Relaxed structures from a DFT study of Pd on Rh's site at the coherent twin boundary on (111) in Rh (Fm-3m)

They can include metastable forms and reference structures, such as a clean host or a free molecule. Learned potentials proposed many of the starting structures, and made any amorphous part.

A guest at one site (PdRh191), relaxed in r2SCAN:
192
Lattice="8.0634 -4.6554 0 0 9.3109 0 0 0 35.1183" pbc="T T T"
Rh 5.376 -3.104 2.19
Rh 1.343 -0.776 2.189
Rh 4.032 -0.776 2.189
Rh 6.721 -0.777 2.194
Rh 0 1.551 2.189
Rh 2.688 1.552 2.19
Rh 5.376 1.551 2.189
Rh 1.344 3.88 2.189
Rh 4.032 3.88 2.189
Rh 6.718 3.879 2.194
Rh 0 6.207 2.19
Rh 2.688 6.209 2.194
Rh 6.72 -3.878 4.387
Rh 5.374 -1.552 4.387
Rh 8.062 -1.551 4.386
Rh 1.344 0.776 4.384
Rh 4.032 0.776 4.384
Rh 6.719 0.777 4.387
Rh 2.688 3.104 4.384
Rh 5.377 3.104 4.386
Rh 1.343 5.43 4.387
Rh 4.032 5.43 4.387
Rh 0.001 7.759 4.387
Rh 2.688 7.758 4.386
Rh 6.718 -2.326 6.574
Rh 0.006 0.003 6.578
Rh 2.688 -0.012 6.556
Rh 5.37 0.003 6.578
Rh 8.061 0.001 6.574
Rh 1.333 2.334 6.556
Rh 4.042 2.334 6.556
Rh 6.721 2.329 6.574
Rh 2.688 4.649 6.578
Rh 5.378 4.656 6.574
Rh 1.344 6.981 6.574
Rh 4.031 6.981 6.574
Rh 5.376 -3.104 8.777
Rh 8.046 -3.104 8.777
Rh 4.041 -0.791 8.777
Rh 6.718 -0.775 8.777
Pd 2.688 1.552 8.777
Rh 5.393 1.551 8.777
Rh 1.336 3.895 8.777
Rh 4.04 3.895 8.777
Rh 6.721 3.88 8.777
Rh 0 6.207 8.777
Rh 2.688 6.206 8.777
Rh 1.335 8.52 8.777
Rh 6.718 -2.326 10.981
Rh 0.006 0.003 10.977
Rh 2.688 -0.012 10.998
Rh 5.37 0.003 10.977
Rh 8.061 0.001 10.981
Rh 1.333 2.334 10.998
Rh 4.042 2.334 10.998
Rh 6.721 2.329 10.981
Rh 2.688 4.649 10.977
Rh 5.378 4.656 10.981
Rh 1.344 6.981 10.981
Rh 4.031 6.981 10.981
Rh 6.72 -3.878 13.168
Rh 5.374 -1.552 13.168
Rh 8.062 -1.551 13.169
Rh 1.344 0.776 13.171
Rh 4.032 0.776 13.171
Rh 6.719 0.777 13.168
Rh 2.688 3.104 13.171
Rh 5.377 3.104 13.169
Rh 1.343 5.43 13.168
Rh 4.032 5.43 13.168
Rh 0.001 7.759 13.168
Rh 2.688 7.758 13.169
Rh 5.376 -3.104 15.365
Rh 1.343 -0.776 15.366
Rh 4.032 -0.776 15.366
Rh 6.721 -0.777 15.361
Rh 0 1.551 15.366
Rh 2.688 1.552 15.365
Rh 5.376 1.551 15.366
Rh 1.344 3.88 15.366
Rh 4.032 3.88 15.366
Rh 6.718 3.879 15.361
Rh 0 6.207 15.365
Rh 2.688 6.209 15.361
Rh 4.031 -2.328 17.559
Rh 6.719 -2.327 17.559
Rh 0 0 17.56
Rh 2.688 0 17.56
Rh 5.375 0 17.56
Rh 1.344 2.328 17.56
Rh 4.032 2.328 17.56
Rh 6.72 2.328 17.559
Rh -0.001 4.655 17.559
Rh 2.688 4.655 17.56
Rh 5.376 4.655 17.559
Rh 1.344 6.983 17.559
Rh 6.72 -3.879 19.754
Rh 2.688 -1.552 19.754
Rh 5.376 -1.552 19.754
Rh 1.344 0.776 19.755
Rh 4.031 0.776 19.755
Rh 6.72 0.776 19.754
Rh 0 3.104 19.754
Rh 2.688 3.103 19.755
Rh 5.376 3.104 19.754
Rh 1.344 5.431 19.754
Rh 4.032 5.431 19.754
Rh 0 7.759 19.754
Rh 6.719 -0.776 21.95
Rh 2.688 1.552 21.949
Rh 6.72 3.88 21.95
Rh 2.688 6.207 21.95
Rh 5.376 -3.104 21.95
Rh 1.344 -0.776 21.95
Rh 4.032 -0.776 21.95
Rh 0 1.552 21.95
Rh 5.376 1.552 21.95
Rh 1.344 3.88 21.95
Rh 4.032 3.88 21.95
Rh 0 6.207 21.95
Rh 4.032 -2.328 24.137
Rh 6.72 -2.328 24.137
Rh 0 0 24.137
Rh 2.688 0 24.137
Rh 5.376 0 24.137
Rh 1.344 2.328 24.137
Rh 4.032 2.328 24.137
Rh 6.72 2.328 24.137
Rh 0 4.655 24.137
Rh 2.688 4.656 24.137
Rh 5.376 4.655 24.137
Rh 1.344 6.983 24.137
Rh 6.72 -3.879 26.336
Rh 2.688 -1.552 26.336
Rh 5.375 -1.552 26.336
Rh 1.344 0.776 26.336
Rh 4.032 0.776 26.336
Rh 6.719 0.776 26.336
Rh 0 3.104 26.336
Rh 2.688 3.104 26.336
Rh 5.376 3.104 26.336
Rh 1.344 5.431 26.336
Rh 4.032 5.431 26.336
Rh 0 7.759 26.336
Rh 4.032 -2.328 28.536
Rh 6.72 -2.328 28.536
Rh 0 0 28.536
Rh 2.688 0 28.536
Rh 5.376 0 28.536
Rh 1.344 2.328 28.536
Rh 4.032 2.328 28.536
Rh 6.72 2.328 28.536
Rh 0 4.655 28.536
Rh 2.688 4.656 28.536
Rh 5.376 4.655 28.536
Rh 1.344 6.983 28.536
Rh 5.376 -3.104 30.723
Rh 1.344 -0.776 30.722
Rh 4.032 -0.776 30.722
Rh 6.719 -0.776 30.723
Rh 0 1.552 30.722
Rh 2.688 1.552 30.724
Rh 5.376 1.552 30.722
Rh 1.344 3.88 30.722
Rh 4.032 3.88 30.722
Rh 6.72 3.88 30.723
Rh 0 6.207 30.723
Rh 2.688 6.207 30.723
Rh 6.72 -3.879 32.919
Rh 2.688 -1.552 32.919
Rh 5.376 -1.552 32.919
Rh 1.344 0.776 32.918
Rh 4.031 0.776 32.918
Rh 6.72 0.776 32.919
Rh 0 3.104 32.919
Rh 2.688 3.103 32.918
Rh 5.376 3.104 32.919
Rh 1.344 5.431 32.919
Rh 4.032 5.431 32.919
Rh 0 7.759 32.919
Rh 4.031 -2.328 35.114
Rh 6.719 -2.327 35.114
Rh 0 0 35.113
Rh 2.688 0 35.113
Rh 5.375 0 35.113
Rh 1.344 2.328 35.113
Rh 4.032 2.328 35.113
Rh 6.72 2.328 35.114
Rh -0.001 4.655 35.114
Rh 2.688 4.655 35.113
Rh 5.376 4.655 35.114
Rh 1.344 6.983 35.114

A guest at one site (PdRh191), relaxed in r2SCAN:
192
Lattice="8.0634 -4.6554 0 0 9.3109 0 0 0 35.1183" pbc="T T T"
Rh 4.033 -2.329 -0.001
Rh 4.03 2.327 -0.001
Rh 0 4.657 -0.001
Rh 5.376 -3.104 2.191
Rh 1.344 -0.776 2.187
Rh 4.031 -0.775 2.191
Rh 6.719 -0.777 2.191
Rh 0 1.552 2.187
Rh 2.687 1.552 2.191
Rh 5.376 1.552 2.191
Rh 1.344 3.879 2.191
Rh 4.032 3.88 2.191
Rh 6.719 3.879 2.187
Rh 0 6.208 2.191
Rh 2.687 6.207 2.191
Rh 6.708 -3.873 4.369
Rh 5.373 -1.551 4.387
Rh 2.683 -1.549 4.391
Rh 1.355 0.782 4.369
Rh 4.034 0.778 4.387
Rh 6.72 0.773 4.387
Rh 0 3.097 4.391
Rh 2.691 3.104 4.387
Rh 5.381 3.107 4.391
Rh 1.343 5.428 4.387
Rh 4.03 5.434 4.387
Rh 0 7.746 4.369
Rh 4.031 -2.328 6.578
Rh 6.711 -2.313 6.577
Pd 0 0 6.571
Rh 2.705 0 6.577
Rh 5.376 0 6.576
Rh 1.353 2.343 6.577
Rh 4.032 2.328 6.578
Rh 6.711 2.312 6.577
Rh 0 4.655 6.578
Rh 2.688 4.655 6.576
Rh 5.358 4.656 6.577
Rh 1.353 6.968 6.577
Rh 5.379 -3.106 8.776
Rh 1.349 -0.779 8.796
Rh 4.033 -0.777 8.781
Rh 6.72 -0.774 8.781
Rh 2.684 1.55 8.776
Rh 0 1.557 8.796
Rh 5.374 1.552 8.781
Rh 1.343 3.881 8.781
Rh 4.031 3.878 8.781
Rh 6.715 3.877 8.796
Rh 0 6.211 8.776
Rh 2.69 6.207 8.781
Rh 4.033 -2.328 10.98
Rh 6.719 -2.326 10.981
Rh 0 0 10.978
Rh 2.689 0 10.981
Rh 5.376 0 10.98
Rh 1.344 2.329 10.981
Rh 4.031 2.327 10.98
Rh 6.718 2.327 10.981
Rh 0 4.657 10.98
Rh 2.688 4.655 10.98
Rh 5.374 4.655 10.981
Rh 1.345 6.982 10.981
Rh 6.719 -3.88 13.168
Rh 2.688 -1.552 13.169
Rh 5.376 -1.552 13.167
Rh 1.344 0.776 13.168
Rh 4.031 0.775 13.167
Rh 6.719 0.776 13.167
Rh 0 3.104 13.169
Rh 2.687 3.104 13.167
Rh 5.375 3.103 13.169
Rh 1.344 5.432 13.167
Rh 4.032 5.431 13.167
Rh 0 7.759 13.168
Rh 5.376 -3.104 15.363
Rh 1.344 -0.776 15.364
Rh 4.032 -0.776 15.364
Rh 6.719 -0.776 15.364
Rh 0 1.552 15.364
Rh 2.688 1.552 15.363
Rh 5.376 1.552 15.364
Rh 1.344 3.879 15.364
Rh 4.032 3.88 15.364
Rh 6.72 3.88 15.364
Rh 0 6.207 15.363
Rh 2.688 6.207 15.364
Rh 4.032 -2.328 17.558
Rh 6.72 -2.328 17.559
Rh 0 0 17.559
Rh 2.688 0 17.559
Rh 5.376 0 17.558
Rh 1.344 2.328 17.559
Rh 4.032 2.328 17.558
Rh 6.72 2.328 17.559
Rh 0 4.656 17.558
Rh 2.688 4.655 17.558
Rh 5.376 4.655 17.559
Rh 1.344 6.983 17.559
Rh 6.719 -3.879 19.753
Rh 2.688 -1.552 19.754
Rh 5.376 -1.552 19.753
Rh 1.344 0.776 19.753
Rh 4.032 0.776 19.753
Rh 6.719 0.776 19.753
Rh 0 3.103 19.754
Rh 2.688 3.104 19.753
Rh 5.376 3.104 19.754
Rh 1.344 5.431 19.753
Rh 4.032 5.431 19.753
Rh 0 7.759 19.753
Rh 5.376 -3.104 21.949
Rh 1.344 -0.776 21.949
Rh 4.032 -0.776 21.949
Rh 6.72 -0.776 21.949
Rh 0 1.552 21.949
Rh 2.688 1.552 21.949
Rh 5.376 1.552 21.949
Rh 1.344 3.88 21.949
Rh 4.032 3.88 21.949
Rh 6.719 3.879 21.949
Rh 0 6.207 21.949
Rh 2.688 6.207 21.949
Rh 4.032 -2.328 24.136
Rh 6.72 -2.328 24.136
Rh 0 0 24.136
Rh 2.688 0 24.136
Rh 5.376 0 24.136
Rh 1.344 2.328 24.136
Rh 4.032 2.328 24.136
Rh 6.72 2.328 24.136
Rh 0 4.655 24.136
Rh 2.688 4.655 24.136
Rh 5.376 4.655 24.136
Rh 1.344 6.983 24.136
Rh 6.719 -3.879 26.336
Rh 2.688 -1.552 26.336
Rh 5.376 -1.552 26.336
Rh 1.344 0.776 26.336
Rh 4.032 0.776 26.336
Rh 6.72 0.776 26.336
Rh 0 3.104 26.336
Rh 2.688 3.104 26.336
Rh 5.376 3.104 26.336
Rh 1.344 5.431 26.336
Rh 4.032 5.431 26.336
Rh 0 7.759 26.336
Rh 4.032 -2.328 28.536
Rh 6.719 -2.328 28.535
Rh 0 0 28.537
Rh 2.688 0 28.535
Rh 5.376 0 28.535
Rh 1.344 2.328 28.535
Rh 4.032 2.328 28.536
Rh 6.719 2.328 28.535
Rh 0 4.655 28.536
Rh 2.688 4.655 28.535
Rh 5.375 4.656 28.535
Rh 1.344 6.983 28.535
Rh 5.375 -3.104 30.723
Rh 1.344 -0.776 30.721
Rh 4.032 -0.776 30.723
Rh 6.719 -0.776 30.723
Rh 0 1.552 30.721
Rh 2.688 1.552 30.723
Rh 5.376 1.552 30.723
Rh 1.344 3.879 30.723
Rh 4.032 3.88 30.723
Rh 6.72 3.88 30.721
Rh 0 6.207 30.723
Rh 2.688 6.207 30.723
Rh 6.72 -3.88 32.918
Rh 2.687 -1.552 32.918
Rh 5.375 -1.552 32.919
Rh 1.344 0.776 32.918
Rh 4.032 0.776 32.919
Rh 6.72 0.776 32.919
Rh 0 3.103 32.918
Rh 2.688 3.104 32.919
Rh 5.376 3.104 32.918
Rh 1.344 5.431 32.919
Rh 4.032 5.432 32.919
Rh 0 7.759 32.918
Rh 6.72 -2.327 35.112
Rh 0 0 35.112
Rh 2.689 -0.001 35.112
Rh 5.376 0 35.113
Rh 1.344 2.329 35.112
Rh 6.719 2.327 35.112
Rh 2.688 4.655 35.113
Rh 5.375 4.655 35.112
Rh 1.345 6.983 35.112

A guest at one site (PdRh191), relaxed in r2SCAN:
192
Lattice="8.0634 -4.6554 0 0 9.3109 0 0 0 35.1183" pbc="T T T"
Rh 5.374 -3.102 2.19
Rh 8.053 -3.098 2.174
Rh 4.027 -0.773 2.194
Rh 6.717 -0.775 2.19
Rh 2.698 1.558 2.174
Rh 5.377 1.554 2.19
Rh 1.344 3.874 2.194
Rh 4.034 3.88 2.19
Rh 6.724 3.882 2.194
Rh 0.001 6.205 2.19
Rh 2.687 6.205 2.19
Rh 1.344 8.523 2.174
Rh 5.375 -1.552 4.39
Rh 8.055 -1.536 4.39
Pd 1.344 0.776 4.387
Rh 4.049 0.776 4.39
Rh 6.72 0.776 4.39
Rh 2.697 3.119 4.39
Rh 5.376 3.104 4.39
Rh 8.055 3.088 4.39
Rh 1.344 5.431 4.39
Rh 4.032 5.431 4.39
Rh 6.702 5.431 4.39
Rh 2.697 7.744 4.39
Rh 4.034 -2.328 6.58
Rh 6.724 -2.33 6.575
Rh 2.698 -0.006 6.596
Rh 5.377 -0.002 6.58
Rh 1.344 2.339 6.596
Rh 4.027 2.325 6.575
Rh 6.717 2.327 6.58
Rh 8.053 4.65 6.596
Rh 0.001 4.658 6.58
Rh 2.687 4.658 6.58
Rh 5.374 4.653 6.58
Rh 1.344 6.988 6.575
Rh 5.376 -3.104 8.779
Rh 8.062 -3.103 8.784
Rh 4.03 -0.775 8.779
Rh 6.72 -0.776 8.779
Rh 2.689 1.553 8.784
Rh 5.375 1.551 8.779
Rh 1.344 3.877 8.779
Rh 4.031 3.88 8.779
Rh 6.721 3.881 8.779
Rh 0 6.208 8.779
Rh 2.688 6.208 8.779
Rh 1.344 8.533 8.784
Rh 4.032 -2.327 10.978
Rh 6.719 -2.327 10.98
Rh 0 0 10.982
Rh 2.688 0 10.982
Rh 5.376 0 10.978
Rh 1.344 2.328 10.982
Rh 4.032 2.328 10.98
Rh 6.719 2.328 10.978
Rh 0 4.656 10.978
Rh 2.687 4.656 10.978
Rh 5.376 4.655 10.978
Rh 1.344 6.983 10.98
Rh 6.719 -3.88 13.167
Rh 2.688 -1.552 13.167
Rh 5.376 -1.552 13.166
Rh 1.344 0.776 13.168
Rh 4.032 0.776 13.167
Rh 6.72 0.776 13.168
Rh 0 3.104 13.167
Rh 2.688 3.104 13.167
Rh 5.376 3.104 13.166
Rh 1.344 5.431 13.166
Rh 4.032 5.431 13.168
Rh 0 7.759 13.167
Rh 5.376 -3.103 15.363
Rh 1.344 -0.776 15.363
Rh 4.032 -0.776 15.363
Rh 6.719 -0.776 15.363
Rh 0 1.552 15.363
Rh 2.688 1.552 15.363
Rh 5.376 1.552 15.363
Rh 1.344 3.88 15.363
Rh 4.032 3.879 15.363
Rh 6.72 3.88 15.363
Rh 0 6.207 15.363
Rh 2.688 6.207 15.363
Rh 4.032 -2.328 17.558
Rh 6.719 -2.328 17.558
Rh 0 0 17.558
Rh 2.688 0 17.558
Rh 5.376 0 17.558
Rh 1.344 2.328 17.558
Rh 4.032 2.328 17.558
Rh 6.72 2.328 17.558
Rh 0 4.655 17.558
Rh 2.688 4.655 17.558
Rh 5.376 4.655 17.558
Rh 1.344 6.983 17.558
Rh 6.72 -3.88 19.753
Rh 2.688 -1.552 19.753
Rh 5.376 -1.552 19.753
Rh 1.344 0.776 19.753
Rh 4.032 0.776 19.753
Rh 6.72 0.776 19.753
Rh 0 3.104 19.753
Rh 2.688 3.104 19.753
Rh 5.376 3.104 19.753
Rh 1.344 5.431 19.753
Rh 4.032 5.431 19.753
Rh 0 7.759 19.753
Rh 5.376 -3.104 21.949
Rh 1.344 -0.776 21.949
Rh 4.032 -0.776 21.949
Rh 6.72 -0.776 21.949
Rh 0 1.552 21.949
Rh 2.688 1.552 21.949
Rh 5.376 1.552 21.949
Rh 1.344 3.88 21.949
Rh 4.032 3.879 21.949
Rh 6.72 3.88 21.949
Rh 0 6.207 21.949
Rh 2.688 6.207 21.949
Rh 4.032 -2.328 24.136
Rh 6.719 -2.328 24.136
Rh 0 0 24.136
Rh 2.688 0 24.136
Rh 5.376 0 24.136
Rh 1.344 2.328 24.136
Rh 4.032 2.328 24.136
Rh 6.719 2.328 24.136
Rh 0 4.655 24.136
Rh 2.688 4.655 24.136
Rh 5.376 4.655 24.136
Rh 1.344 6.983 24.136
Rh 6.719 -3.88 26.335
Rh 2.688 -1.552 26.335
Rh 5.376 -1.552 26.336
Rh 1.344 0.776 26.336
Rh 4.032 0.776 26.335
Rh 6.72 0.776 26.335
Rh 0 3.104 26.335
Rh 2.688 3.104 26.335
Rh 5.376 3.104 26.336
Rh 1.344 5.431 26.336
Rh 4.032 5.431 26.335
Rh 0 7.759 26.335
Rh 4.032 -2.328 28.535
Rh 6.719 -2.328 28.535
Rh 0 0 28.534
Rh 2.688 0 28.534
Rh 5.376 0 28.535
Rh 1.344 2.328 28.534
Rh 4.032 2.328 28.535
Rh 6.72 2.328 28.535
Rh 0 4.655 28.535
Rh 2.688 4.655 28.535
Rh 5.376 4.655 28.535
Rh 1.344 6.983 28.535
Rh 5.376 -3.103 30.723
Rh 1.344 -0.776 30.722
Rh 4.031 -0.776 30.721
Rh 6.719 -0.776 30.723
Rh 0 1.552 30.722
Rh 2.688 1.552 30.722
Rh 5.376 1.552 30.723
Rh 1.344 3.879 30.721
Rh 4.032 3.879 30.723
Rh 6.72 3.88 30.721
Rh 0 6.207 30.723
Rh 2.688 6.207 30.723
Rh 2.689 -1.552 32.917
Rh 5.377 -1.553 32.922
Rh 1.344 0.776 32.917
Rh 4.032 0.775 32.917
Rh 6.72 0.776 32.918
Rh 0 3.105 32.917
Rh 2.688 3.105 32.917
Rh 5.374 3.103 32.922
Rh 8.063 3.103 32.917
Rh 1.344 5.433 32.922
Rh 4.032 5.431 32.918
Rh 6.719 5.431 32.917
Rh 4.031 -2.328 35.114
Rh 6.72 -2.328 35.114
Rh -0.001 0 35.111
Rh 2.688 0 35.111
Rh 5.375 0.001 35.114
Rh 1.344 2.328 35.111
Rh 4.031 2.327 35.114
Rh 6.72 2.328 35.114
Rh -0.001 4.655 35.114
Rh 2.688 4.655 35.114
Rh 5.376 4.656 35.114
Rh 1.344 6.984 35.114

A guest at one site (PdRh191), relaxed in r2SCAN:
192
Lattice="8.0634 -4.6554 0 0 9.3109 0 0 0 35.1183" pbc="T T T"
Rh 0.004 0.003 -0.001
Rh 5.371 0.003 -0.001
Rh 2.688 4.65 -0.001
Rh 5.376 -3.104 2.193
Rh 8.045 -3.104 2.193
Rh 4.041 -0.792 2.193
Rh 6.72 -0.776 2.193
Pd 2.688 1.552 2.194
Rh 5.394 1.552 2.193
Rh 1.335 3.896 2.193
Rh 4.041 3.896 2.193
Rh 6.719 3.879 2.193
Rh 0 6.207 2.193
Rh 2.688 6.207 2.193
Rh 1.335 8.519 2.193
Rh 5.378 -1.552 4.393
Rh 2.688 -1.546 4.388
Rh 1.333 0.77 4.41
Rh 4.042 0.77 4.41
Rh 6.721 0.774 4.393
Rh 0.005 3.101 4.388
Rh 2.688 3.116 4.41
Rh 5.371 3.101 4.388
Rh 8.061 3.103 4.393
Rh 1.345 5.434 4.393
Rh 4.031 5.434 4.393
Rh 6.718 5.429 4.393
Rh 4.032 -2.327 6.58
Rh 6.72 -2.329 6.58
Rh 0 0 6.58
Rh 2.688 -0.001 6.583
Rh 5.376 0 6.58
Rh 1.343 2.328 6.583
Rh 4.032 2.328 6.583
Rh 6.719 2.327 6.58
Rh 0.001 4.656 6.58
Rh 2.688 4.656 6.58
Rh 5.375 4.656 6.58
Rh 1.343 6.984 6.58
Rh 5.376 -3.104 8.781
Rh 1.344 -0.776 8.781
Rh 4.032 -0.776 8.781
Rh 6.719 -0.776 8.776
Rh 0 1.552 8.781
Rh 2.688 1.552 8.78
Rh 5.376 1.552 8.781
Rh 1.344 3.88 8.781
Rh 4.032 3.88 8.781
Rh 6.72 3.88 8.776
Rh 0 6.207 8.781
Rh 2.688 6.207 8.776
Rh 4.032 -2.328 10.98
Rh 6.719 -2.327 10.98
Rh 0 0 10.979
Rh 2.688 0 10.98
Rh 5.376 0 10.979
Rh 1.344 2.328 10.98
Rh 4.032 2.328 10.98
Rh 6.72 2.328 10.98
Rh 0 4.656 10.98
Rh 2.688 4.655 10.979
Rh 5.376 4.656 10.98
Rh 1.344 6.983 10.98
Rh 6.719 -3.879 13.167
Rh 2.688 -1.552 13.166
Rh 5.376 -1.552 13.167
Rh 1.344 0.776 13.167
Rh 4.032 0.776 13.167
Rh 6.72 0.776 13.167
Rh 0 3.104 13.166
Rh 2.688 3.104 13.167
Rh 5.376 3.104 13.166
Rh 1.344 5.431 13.167
Rh 4.032 5.431 13.167
Rh 0 7.759 13.167
Rh 5.376 -3.104 15.363
Rh 1.344 -0.776 15.363
Rh 4.032 -0.776 15.363
Rh 6.719 -0.776 15.362
Rh 0 1.552 15.363
Rh 2.688 1.552 15.362
Rh 5.376 1.552 15.363
Rh 1.344 3.879 15.363
Rh 4.032 3.879 15.363
Rh 6.72 3.88 15.362
Rh 0 6.207 15.363
Rh 2.688 6.207 15.362
Rh 4.032 -2.328 17.557
Rh 6.72 -2.328 17.557
Rh 0 0 17.557
Rh 2.688 0 17.558
Rh 5.376 0 17.557
Rh 1.344 2.328 17.558
Rh 4.032 2.328 17.558
Rh 6.72 2.328 17.557
Rh 0 4.655 17.557
Rh 2.688 4.655 17.557
Rh 5.376 4.655 17.557
Rh 1.344 6.983 17.557
Rh 6.72 -3.88 19.752
Rh 2.688 -1.552 19.752
Rh 5.376 -1.552 19.752
Rh 1.344 0.776 19.752
Rh 4.032 0.776 19.752
Rh 6.72 0.776 19.752
Rh 0 3.104 19.752
Rh 2.688 3.104 19.752
Rh 5.376 3.104 19.752
Rh 1.344 5.431 19.752
Rh 4.032 5.431 19.752
Rh 0 7.759 19.752
Rh 5.376 -3.104 21.948
Rh 1.344 -0.776 21.948
Rh 4.032 -0.776 21.948
Rh 6.72 -0.776 21.948
Rh 0 1.552 21.948
Rh 2.688 1.552 21.948
Rh 5.376 1.552 21.948
Rh 1.344 3.88 21.948
Rh 4.032 3.88 21.948
Rh 6.719 3.88 21.948
Rh 0 6.207 21.948
Rh 2.688 6.207 21.948
Rh 4.032 -2.328 24.135
Rh 6.719 -2.328 24.135
Rh 0 0 24.135
Rh 2.688 0 24.135
Rh 5.376 0 24.135
Rh 1.344 2.328 24.135
Rh 4.032 2.328 24.135
Rh 6.72 2.328 24.135
Rh 0 4.655 24.135
Rh 2.688 4.655 24.135
Rh 5.376 4.655 24.135
Rh 1.344 6.983 24.135
Rh 6.719 -3.879 26.335
Rh 2.688 -1.552 26.335
Rh 5.375 -1.552 26.335
Rh 1.344 0.776 26.334
Rh 4.032 0.776 26.334
Rh 6.72 0.776 26.335
Rh 0 3.104 26.335
Rh 2.688 3.104 26.334
Rh 5.376 3.104 26.335
Rh 1.344 5.431 26.335
Rh 4.032 5.431 26.335
Rh 0 7.759 26.335
Rh 4.031 -2.328 28.535
Rh 6.719 -2.327 28.535
Rh 0 0 28.533
Rh 2.688 0 28.534
Rh 5.375 0 28.533
Rh 1.344 2.328 28.534
Rh 4.032 2.328 28.534
Rh 6.72 2.328 28.535
Rh 0 4.655 28.535
Rh 2.688 4.655 28.533
Rh 5.376 4.655 28.535
Rh 1.344 6.983 28.535
Rh 5.376 -3.104 30.721
Rh 1.343 -0.776 30.72
Rh 4.033 -0.776 30.72
Rh 6.721 -0.777 30.725
Rh -0.001 1.551 30.72
Rh 2.688 1.552 30.721
Rh 5.376 1.551 30.72
Rh 1.344 3.88 30.72
Rh 4.032 3.88 30.72
Rh 6.718 3.879 30.725
Rh 0 6.207 30.721
Rh 2.688 6.209 30.725
Rh 6.72 -3.879 32.918
Rh 2.688 -1.551 32.918
Rh 5.375 -1.552 32.918
Rh 1.343 0.776 32.915
Rh 4.032 0.776 32.915
Rh 6.719 0.777 32.918
Rh 0.001 3.103 32.918
Rh 2.688 3.104 32.915
Rh 5.375 3.103 32.918
Rh 1.343 5.431 32.918
Rh 4.032 5.431 32.918
Rh 0.001 7.759 32.918
Rh 6.718 -2.326 35.113
Rh 2.688 -0.012 35.096
Rh 8.061 0 35.113
Rh 1.334 2.334 35.096
Rh 4.042 2.334 35.096
Rh 6.721 2.33 35.113
Rh 5.378 4.656 35.113
Rh 1.345 6.981 35.113
Rh 4.031 6.981 35.113
